Relaxed structures: NaNbO3/Ca0.5Pb0.5Hf0.25Ge0.75O3 on LaGaO3(001)

Each layer is strained to the substrate's lattice, and an alloy is one ordered cell. In a superlattice, the layers' middles were held while the interfaces relaxed.

Bulk NaNbO3, strained in its (001) plane, started from a⁻a⁻c⁻ tilts (NaNbO3), relaxed in r2SCAN:
{"group": "C2/c", "cell": {"a": 9.509, "b": 5.509, "c": 5.509, "beta": 124.83}, "sites": [["Na", "4e", 0, 0.2526, 0.75], ["Nb", "4d", 0.25, 0.25, 0.5], ["O", "4e", 0, 0.3127, 0.25], ["O", "8f", 0.219, 0.0362, 0.7554]]}

Bulk Ca0.5Pb0.5Hf0.25Ge0.75O3, strained in its (001) plane, started from a⁻a⁻c⁻ tilts (Ca0.5Pb0.5Hf0.25Ge0.75O3), relaxed in r2SCAN:
{"group": "P-1", "cell": {"a": 5.509, "b": 5.509, "c": 7.664, "alpha": 90.04, "beta": 90.09, "gamma": 90.0}, "sites": [["Ca", "2i", 0.4981, 0.9773, 0.7382], ["Ge", "1b", 0, 0, 0.5], ["Ge", "1e", 0.5, 0.5, 0], ["Ge", "1h", 0.5, 0.5, 0.5], ["Hf", "1a", 0, 0, 0], ["O", "2i", 0.0546, 0.9878, 0.7351], ["O", "2i", 0.2418, 0.2574, 0.4801], ["O", "2i", 0.2464, 0.2779, 0.0177], ["O", "2i", 0.2731, 0.7709, 0.4643], ["O", "2i", 0.2912, 0.7666, 0.0309], ["O", "2i", 0.4552, 0.5299, 0.7426], ["Pb", "2i", 0.0084, 0.5079, 0.2595]]}

A superlattice of the two layers (5 Ca, 8 Ge, 3 Hf, 13 Na, 13 Nb, 72 O and 6 Pb atoms), relaxed in r2SCAN:
120
Lattice="5.509 0 0 0 5.509 0 0.0345 0.0157 46.3251" pbc="T T T"
O 4.352 3.87 0.195
O 3.782 1.136 0.367
Pb 5.463 2.729 2.039
O 2.515 2.896 2.026
O 0.333 5.472 2.042
Ca 2.73 5.379 2.106
O 4.028 1.283 3.602
O 4.171 4.112 3.686
Ge 0.009 0.013 3.841
Ge 2.755 2.753 3.875
O 1.375 1.392 4.039
O 1.504 4.235 4.132
O 5.216 0.061 5.643
Ca 2.777 0.122 5.688
O 3.022 2.61 5.717
Pb 0.053 2.802 5.696
O 1.617 4.229 7.428
O 1.369 1.537 7.528
Hf 0.013 0.006 7.664
Ge 2.767 2.76 7.664
O 4.165 3.984 7.801
O 3.917 1.291 7.901
O 2.523 2.925 9.637
Pb 5.478 2.718 9.654
O 0.317 5.45 9.695
Ca 2.76 5.39 9.67
O 4.022 1.27 11.223
O 4.197 4.099 11.343
Ge 0.019 0.009 11.496
Ge 2.773 2.763 11.496
O 1.35 1.427 11.65
O 1.524 4.256 11.77
Ca 2.787 0.136 13.322
O 5.23 0.077 13.298
Pb 0.068 2.808 13.339
O 3.023 2.601 13.356
O 1.628 4.238 15.097
O 1.376 1.548 15.199
Hf 0.021 0.01 15.335
Ge 2.782 2.769 15.32
O 4.176 3.991 15.444
O 3.925 1.297 15.562
Pb 5.5 2.717 17.308
O 2.558 2.933 17.293
Ca 2.773 5.409 17.365
O 0.289 5.474 17.369
O 4.073 1.336 18.922
O 4.18 4.127 19.039
Ge 2.782 2.753 19.138
Ge 0.04 5.5 19.193
O 1.351 1.442 19.27
O 1.46 4.205 19.387
Na 2.844 0.015 20.846
Pb 0.085 2.759 20.88
O 5.292 0.097 21.038
O 2.935 2.672 21.036
O 1.657 4.427 22.758
O 1.157 1.668 22.937
Nb 2.816 2.694 23.01
Nb 0.103 5.458 23.013
O 4.368 3.979 23.213
O 3.957 1.221 23.255
Na 0.069 2.702 24.942
Na 2.794 5.421 24.916
O 0.375 0.014 24.959
O 2.473 2.902 24.956
O 3.93 1.138 26.618
O 4.43 3.884 26.671
Nb 5.508 0.138 26.908
Nb 2.821 2.903 26.907
O 1.186 1.6 27.137
O 1.656 4.358 27.193
O 3.167 2.66 28.846
Na 0.071 2.957 28.837
O 5.165 5.444 28.843
Na 2.754 0.211 28.85
O 1.212 1.59 30.51
O 1.612 4.345 30.51
Nb 0.034 0.016 30.788
Nb 2.789 2.77 30.788
O 3.966 1.195 31.065
O 4.366 3.95 31.065
O 0.419 0.091 32.73
Na 5.522 2.637 32.73
O 2.404 2.845 32.73
Na 2.811 5.392 32.73
O 3.966 1.195 34.395
O 4.366 3.95 34.395
Nb 0.034 0.016 34.672
Nb 2.789 2.77 34.672
O 1.212 1.59 34.949
O 1.612 4.345 34.949
Na 2.767 0.149 36.614
O 3.174 2.695 36.614
Na 0.056 2.903 36.614
O 5.159 5.45 36.614
O 1.189 1.631 38.267
O 1.63 4.381 38.258
Nb 2.765 2.664 38.542
Nb 0.056 5.415 38.56
O 3.951 1.21 38.834
O 4.368 3.962 38.831
Na 5.519 2.625 40.449
Na 2.796 5.384 40.446
O 0.434 0.093 40.471
O 2.379 2.87 40.48
O 3.931 1.164 42.103
O 4.39 3.903 42.124
Nb 5.501 0.148 42.425
Nb 2.798 2.898 42.392
O 1.185 1.603 42.687
O 1.64 4.354 42.711
Na 2.754 0.206 44.339
Na 0.043 2.993 44.303
O 5.133 5.43 44.303
O 3.17 2.646 44.36
O 1.137 1.758 46.056
O 1.743 4.445 46.163
Hf 5.524 0.061 46.289
Nb 2.784 2.787 46.254
